Relaxed surfaces of BaLiAl3N4 (Cm)

Miller indices refer to the conventional cell with roughly a = 11.5 Å, b = 3.3 Å, c = 8.1 Å, beta = 135.0°. A slab's termination, or an adsorbate's site, needn't be the most stable one. Unless it was free, the lattice is the bulk crystal's, which may come from another functional.

A (100) slab (18 Al, 6 Ba, 6 Li and 24 N atoms), relaxed in r2SCAN+rVV10 with the first 20 atoms held:
54
Lattice="6.5783 0 0 0 8.0176 0 0 0 28.037" pbc="T T F"
Ba 1.645 4.111 11.979
Ba 4.934 4.111 11.979
N 0 1.756 12.725
N 3.289 1.756 12.725
Li 0 6.692 13.018
Li 3.289 6.692 13.018
Al 1.645 0.969 13.407
Al 4.934 0.969 13.407
N 1.645 7.239 13.989
N 4.934 7.239 13.989
N 0 4.711 14.352
N 3.289 4.711 14.352
Al 0 2.875 14.526
Al 3.289 2.875 14.526
Al 1.645 5.565 14.86
Al 4.934 5.565 14.86
N 1.645 2.115 15.02
N 4.934 2.115 15.02
Ba 0 0.083 16.058
Ba 3.289 0.083 16.058
Ba 0 7.591 7.844
N 1.595 5.777 8.816
N 4.984 5.777 8.816
Li 1.652 2.665 9.154
Li 4.927 2.664 9.155
Al 3.289 5.075 9.339
Al 0 4.989 9.452
N 3.289 3.272 9.933
N 0 3.225 9.965
N 1.621 0.728 10.226
N 4.957 0.728 10.226
Al 1.671 6.897 10.437
Al 4.908 6.897 10.436
Al 3.289 1.522 10.682
Al 0 1.524 10.76
N 0 6.181 11.076
N 3.289 6.166 11.064
N 4.934 5.777 16.849
Li 1.644 3.036 16.903
Li 4.934 3.111 16.93
N 1.645 5.816 16.855
Al 3.311 5.12 17.604
Al 6.556 5.12 17.603
N 0.041 3.336 18.062
N 3.248 3.336 18.062
N 4.934 0.74 18.695
N 1.645 0.847 18.733
Al 3.329 1.681 18.674
Al 6.538 1.681 18.675
Al 1.645 7.007 18.788
Al 4.934 6.88 18.923
N 0.049 6.19 19.205
N 3.241 6.19 19.205
Ba 1.644 4.201 20.148

A (010) slab (21 Al, 7 Ba, 7 Li and 28 N atoms), relaxed in r2SCAN+rVV10:
63
Lattice="8.0176 0 0 -0.0382 8.158 0 0 0 25.6674" pbc="T T F"
Ba 0.069 0.06 7.712
Li 6.346 5.032 7.697
N 3.109 1.857 7.833
N 6.099 2.964 7.942
Al 4.874 1.606 8.036
N 4.722 6.465 7.965
Al 1.813 3.05 8.148
N 1.883 4.875 8.067
Al 2.967 6.4 8.139
N 7.223 6.148 9.388
N 0.749 2.345 9.532
Al 6.927 2.525 9.521
Ba 4.314 4.163 9.507
Al 0.934 5.556 9.545
Al 5.55 7.023 9.514
N 5.8 0.763 9.558
Li 2.64 0.994 9.554
N 2.045 7.184 9.564
Ba 0.105 0.031 11.182
Al 5.021 1.467 11.2
N 3.276 2.047 11.168
Al 1.609 2.911 11.194
N 6.209 3.056 11.194
N 1.709 4.856 11.199
Li 6.719 5.158 11.165
N 4.708 6.482 11.191
Al 2.862 6.645 11.196
N 5.789 0.772 12.834
Li 2.701 1.073 12.834
N 0.767 2.364 12.834
Al 6.951 2.574 12.834
Ba 4.13 4.105 12.834
Al 0.957 5.542 12.834
N 7.225 6.118 12.834
Al 5.55 6.991 12.834
N 2.106 7.151 12.834
Ba 0.105 0.031 14.485
Al 5.021 1.467 14.468
N 3.276 2.047 14.5
Al 1.609 2.911 14.474
N 6.209 3.056 14.474
N 1.709 4.856 14.468
Li 6.719 5.158 14.503
N 4.708 6.482 14.477
Al 2.862 6.645 14.471
N 5.8 0.763 16.109
Li 2.64 0.994 16.113
N 0.749 2.345 16.135
Al 6.927 2.525 16.146
Al 0.934 5.556 16.123
N 2.045 7.184 16.103
Ba 4.314 4.163 16.16
Al 5.55 7.023 16.153
N 7.223 6.148 16.279
Al 1.813 3.05 17.52
Al 2.967 6.4 17.528
Al 4.874 1.606 17.631
N 1.883 4.875 17.6
N 6.099 2.964 17.725
N 4.722 6.465 17.702
N 3.109 1.857 17.835
Ba 0.069 0.06 17.955
Li 6.346 5.032 17.971

A (100) slab (18 Al, 6 Ba, 6 Li and 24 N atoms), relaxed in r2SCAN+rVV10 with the first 18 atoms held:
54
Lattice="6.5783 0 0 0 8.0176 0 0 0 26.9992" pbc="T T F"
Ba 1.645 4.111 11.979
Ba 4.934 4.111 11.979
N 0 1.756 12.725
N 3.289 1.756 12.725
Li 0 6.692 13.018
Li 3.289 6.692 13.018
Al 1.645 0.969 13.407
Al 4.934 0.969 13.407
N 1.645 7.239 13.989
N 4.934 7.239 13.989
N 0 4.711 14.352
N 3.289 4.711 14.352
Al 0 2.875 14.526
Al 3.289 2.875 14.526
Al 1.645 5.565 14.86
Al 4.934 5.565 14.86
N 1.645 2.115 15.02
N 4.934 2.115 15.02
Ba 3.289 5.805 6.581
Ba 0 7.985 7.96
N 1.687 5.761 8.612
N 4.891 5.761 8.612
Li 1.685 2.623 9.132
Li 4.893 2.623 9.132
Al 0 4.993 9.289
Al 3.289 5.009 9.449
N 0 3.224 9.832
N 3.289 3.249 9.937
N 1.617 0.743 10.158
N 4.962 0.743 10.158
Al 1.68 6.923 10.372
Al 4.899 6.923 10.372
Al 3.289 1.516 10.741
Al 0 1.561 10.791
N 0 6.192 10.84
N 3.289 6.173 10.971
Ba 0 0.056 16.21
Ba 3.289 0.056 16.207
N 1.645 5.735 16.736
N 4.934 5.735 16.736
Li 1.645 3.296 16.808
Li 4.934 3.296 16.808
Al 0 5.262 17.698
Al 3.289 5.262 17.698
N 0 3.44 17.915
N 3.289 3.44 17.915
Al 0 1.96 18.891
Al 3.289 1.959 18.89
N 1.645 1.08 19.011
N 4.934 1.08 19.011
N 0 6.532 19.073
N 3.289 6.532 19.073
Al 1.645 7.264 19.224
Al 4.934 7.264 19.224

A (20-1) slab (18 Al, 6 Ba, 6 Li and 24 N atoms), relaxed in r2SCAN+rVV10 with the first 28 atoms held:
54
Lattice="5.9638 0 0 1.814 6.3232 0 0 0 32.9148" pbc="T T F"
Al 3.292 2.477 12.373
Al 4.199 5.639 12.373
N 3.837 0.61 12.453
N 4.744 3.772 12.453
Ba 6.391 1.588 13.605
Ba 7.298 4.75 13.605
N 2.963 2.572 14.322
N 3.87 5.733 14.322
Al 3.361 0.747 14.516
Al 4.268 3.908 14.516
N 4.72 0.357 15.7
N 5.627 3.519 15.7
Li 1.913 2.873 16.171
Li 2.82 6.035 16.171
Al 5.402 1.872 16.664
Al 6.309 5.034 16.664
N 1.165 1.377 17.243
N 2.072 4.538 17.243
Al 2.744 0.924 18.078
Al 3.651 4.085 18.078
N 4.195 2.218 18.158
N 5.102 5.38 18.158
Ba 5.842 0.035 19.31
Ba 6.749 3.196 19.31
N 2.414 1.018 20.027
N 3.321 4.18 20.027
Al 3.719 2.355 20.221
Al 4.626 5.517 20.221
Ba 1.976 6.295 7.942
N 2.581 0.908 8.696
N 3.456 4.201 8.755
Al 3.621 2.395 9.092
Al 4.694 5.477 9.148
N 5.187 1.903 10.005
N 6.221 5.088 10.048
Li 1.458 1.312 10.433
Li 2.303 4.451 10.44
Al 5.962 3.402 10.881
Al 5.03 0.286 10.974
N 1.708 2.915 11.56
N 2.615 6.112 11.564
N 5.098 1.979 21.412
N 5.834 5.155 21.582
Li 2.305 4.427 21.847
Li 1.35 1.364 21.908
Al 4.945 0.368 22.4
Al 5.78 3.398 22.491
N 2.51 6.083 22.859
N 1.581 3.017 23.036
Al 4.264 5.638 23.221
Al 3.26 2.449 23.531
N 3.656 0.649 23.754
N 4.475 3.854 23.797
Ba 7.268 4.908 24.846

A (40-1) slab (12 Al, 4 Ba, 4 Li and 16 N atoms), relaxed in r2SCAN+rVV10 with the first 18 atoms held:
36
Lattice="3.2891 0 0 -1.6446 12.7173 0 0 0 24.8978" pbc="T T F"
Li 0 7.343 10.472
Al 0 3.245 10.676
N 1.645 2.366 10.9
N 0 5.039 11.1
Ba 0 0.109 11.231
N 0 10.356 11.182
N 1.645 7.55 11.566
Al 1.645 9.392 11.576
Al 1.645 5.685 11.855
Li 1.645 2.22 13.043
Al 0 10.839 13.248
N 1.645 9.96 13.472
N 0 12.633 13.672
N 1.645 5.233 13.754
Ba 0 7.703 13.803
N 0 2.427 14.138
Al 0 4.269 14.148
Al 0 0.562 14.426
Li 1.645 12.281 8.017
Al 1.645 8.352 8.329
N 0 7.431 8.356
Ba 1.645 5.116 8.48
N 0 2.811 8.71
N 1.645 10.133 8.652
Al 1.645 1.833 8.998
N 0 12.675 9.01
Al 0 10.786 9.249
Li 1.645 9.963 15.473
Al 1.645 5.681 15.918
N 0 4.79 16.067
N 0 0.081 16.284
Ba 1.645 2.521 16.39
N 0 10.079 16.446
Al 0 11.85 16.382
N 1.645 7.484 16.457
Al 0 8.352 16.804
